Relaxed structures: YBrCl2

In YBrCl2, a fraction x of the Y atoms was replaced by Ti. Every composition used one cell of 8 atoms with 2 of these sites, and the atoms and the lattice relaxed.

YBrCl2 (P1), relaxed in r2SCAN+D3(BJ) (our DFT code):
8
Lattice="3.3995 -5.9876 -0.0956 3.5176 6.0557 0.0468 -2.2926 0.0555 6.1625" pbc="T T T"
Y 3.393 -3.965 -0.057
Y 3.478 4.065 0.025
Cl 4.657 -2.111 1.35
Cl 4.714 2.216 1.456
Br 1.046 -0.019 1.635
Cl -0.156 -2.105 4.644
Br -0.031 2.194 4.576
Cl 3.691 0.164 4.663

YBrCl2 (P1), relaxed in rVV10 (our DFT code):
8
Lattice="3.3961 -5.9882 -0.1081 3.5358 6.0688 0.0508 -2.3057 0.0612 6.0639" pbc="T T T"
Y 3.393 -3.962 -0.061
Y 3.487 4.079 0.028
Cl 4.641 -2.067 1.343
Cl 4.712 2.199 1.462
Br 1.088 -0.024 1.648
Cl -0.166 -2.083 4.526
Cl 3.674 0.188 4.54
Br -0.019 2.176 4.476

YBrCl2 (P1), relaxed in BEEF-vdW (VASP):
8
Lattice="3.4602 -6.0807 -0.1199 3.5668 6.1422 0.0516 -2.3447 0.0707 6.4324" pbc="T T T"
Y 3.45 -4.028 -0.081
Y 3.532 4.12 0.026
Cl 4.752 -2.174 1.34
Cl 4.801 2.257 1.455
Br 1.034 -0.018 1.657
Br -0.067 2.264 4.827
Cl -0.183 -2.135 4.896
Cl 3.755 0.171 4.903

YBrCl2 (P1), relaxed in r2SCAN+D3(BJ)-ATM (our DFT code):
8
Lattice="3.4046 -5.9973 -0.094 3.5203 6.064 0.0472 -2.2932 0.0551 6.1905" pbc="T T T"
Y 3.397 -3.972 -0.057
Y 3.482 4.07 0.025
Cl 4.666 -2.122 1.353
Cl 4.722 2.224 1.458
Br 1.039 -0.018 1.637
Br -0.032 2.202 4.601
Cl -0.154 -2.113 4.673
Cl 3.7 0.161 4.694

YBrCl2 (P1), relaxed in HSE06+D3(BJ) (our DFT code):
8
Lattice="3.3675 -5.9217 -0.103 3.4961 5.9957 0.0488 -2.2805 0.0592 6.0285" pbc="T T T"
Y 3.361 -3.917 -0.057
Y 3.45 4.027 0.027
Cl 4.599 -2.045 1.326
Cl 4.663 2.165 1.439
Br 1.077 -0.022 1.617
Cl -0.158 -2.057 4.518
Cl 3.641 0.177 4.528
Br -0.019 2.145 4.47

YBrCl2 (P1), relaxed in LDA (SIESTA):
8
Lattice="3.2291 -5.7008 -0.127 3.5 5.8558 0.0606 -2.2484 0.0523 5.7048" pbc="T T T"
Y 3.263 -3.74 -0.046
Y 3.4 3.947 0.034
Cl 4.426 -1.826 1.283
Cl 4.584 2.097 1.427
Br 1.128 -0.056 1.59
Cl -0.224 -1.967 4.176
Cl 3.564 0.289 4.179
Br 0.03 2.034 4.206

YTiBr2Cl4 (P1), spin-polarized, relaxed in rVV10 (our DFT code):
8
Lattice="3.1984 -5.7363 -0.1296 3.3342 5.8148 0.108 -2.1403 0.0996 6.0286" pbc="T T T"
Ti 3.198 -3.837 -0.088
Y 3.288 3.975 0.086
Cl 4.249 -2.061 1.322
Cl 4.566 2.018 1.426
Br 1.069 0.109 1.63
Cl -0.016 -1.995 4.518
Br -0.079 2.049 4.548
Cl 3.435 0.356 4.557

YTiBr2Cl4 (P1), spin-polarized, relaxed in BEEF-vdW (VASP):
8
Lattice="3.2716 -5.8475 -0.1339 3.3849 5.9134 0.1062 -2.1859 0.101 6.3644" pbc="T T T"
Ti 3.264 -3.902 -0.09
Y 3.341 4.022 0.075
Cl 4.386 -2.159 1.323
Cl 4.673 2.098 1.422
Br 1.023 0.11 1.614
Cl -0.04 -2.069 4.865
Cl 3.55 0.336 4.905
Br -0.129 2.131 4.868

YTiBr2Cl4 (P1), spin-polarized, relaxed in r2SCAN+D3(BJ)-ATM (our DFT code):
8
Lattice="3.2052 -5.7439 -0.1141 3.3274 5.8147 0.0995 -2.1335 0.0878 6.1205" pbc="T T T"
Ti 3.201 -3.835 -0.074
Y 3.283 3.959 0.072
Cl 4.273 -2.096 1.323
Cl 4.577 2.048 1.42
Br 1.031 0.111 1.601
Cl -0.009 -2.032 4.636
Br -0.09 2.057 4.642
Cl 3.464 0.335 4.685

YTiBr2Cl4 (P1), spin-polarized, relaxed in HSE06+D3(BJ) (our DFT code):
8
Lattice="3.1707 -5.687 -0.1179 3.2995 5.7617 0.0972 -2.1192 0.0889 5.9836" pbc="T T T"
Ti 3.167 -3.79 -0.078
Y 3.252 3.921 0.074
Cl 4.212 -2.049 1.311
Cl 4.522 2.009 1.407
Br 1.045 0.11 1.586
Cl -0.01 -1.996 4.499
Cl 3.413 0.338 4.548
Br -0.079 2.022 4.522

YTiBr2Cl4 (P1), spin-polarized, relaxed in LDA (SIESTA):
8
Lattice="3.0485 -5.4369 -0.1535 3.2324 5.5427 0.0842 -2.1028 0.0913 5.7474" pbc="T T T"
Y 3.16 3.752 0.086
Cl 4.003 -1.89 1.275
Cl 4.384 1.866 1.385
Br 1.106 0.12 1.55
Cl -0.051 -1.845 4.241
Cl 3.227 0.387 4.269
Br -0.072 1.903 4.283
Ti 0.956 -3.505 5.624

TiBrCl2 (P1), spin-polarized, relaxed in rVV10 (our DFT code):
8
Lattice="3.0224 -5.2891 -0.0991 3.1253 5.3479 0.0538 -2.0313 0.0476 6.0569" pbc="T T T"
Ti 2.92 -3.548 -0.065
Ti 3.191 3.634 0.039
Cl 4.116 -1.808 1.236
Cl 4.146 1.837 1.44
Br 1.032 -0.019 1.6
Cl -0.084 -1.746 4.571
Cl 3.168 0.144 4.591
Br 0.007 1.884 4.578

TiBrCl2 (P1), spin-polarized, relaxed in BEEF-vdW (VASP):
8
Lattice="3.0883 -5.4039 -0.1096 3.1703 5.4507 0.0603 -2.07 0.0581 6.3793" pbc="T T T"
Ti 2.989 -3.625 -0.073
Ti 3.238 3.697 0.04
Cl 4.22 -1.901 1.217
Cl 4.25 1.91 1.431
Br 0.984 -0.031 1.601
Cl -0.111 -1.814 4.899
Cl 3.277 0.153 4.918
Br -0.022 1.972 4.907

TiBrCl2 (P1), spin-polarized, relaxed in r2SCAN+D3(BJ)-ATM (our DFT code):
8
Lattice="3.0528 -5.3463 -0.0893 3.1047 5.3758 0.0591 -2.0195 0.0542 6.1216" pbc="T T T"
Ti 2.973 -3.59 -0.062
Ti 3.155 3.628 0.047
Cl 4.146 -1.876 1.239
Cl 4.157 1.872 1.418
Br 0.985 -0.019 1.579
Br 0.005 1.921 4.632
Cl -0.071 -1.784 4.688
Cl 3.222 0.128 4.703

TiBrCl2 (P1), spin-polarized, relaxed in HSE06+D3(BJ) (our DFT code):
8
Lattice="3.0324 -5.481 -0.0564 3.1101 5.5253 0.0919 -1.9504 0.0531 5.923" pbc="T T T"
Ti 3.014 -3.673 -0.024
Ti 3.09 3.738 0.071
Cl 4.156 -1.931 1.325
Cl 4.183 1.977 1.421
Br 0.961 -0.015 1.53
Cl -0.039 -1.882 4.535
Br 0.04 1.998 4.453
Cl 3.313 0.124 4.6

TiBrCl2 (P1), spin-polarized, relaxed in LDA (SIESTA):
8
Lattice="2.8793 -5.0749 -0.1123 2.969 5.1266 0.0456 -1.9556 0.054 5.7986" pbc="T T T"
Ti 2.803 -3.324 -0.08
Ti 3.009 3.397 0.021
Cl 3.901 -1.701 1.268
Cl 3.917 1.723 1.414
Br 1.031 -0.012 1.499
Cl -0.064 -1.619 4.315
Br -0.004 1.776 4.297
Cl 2.934 0.129 4.397
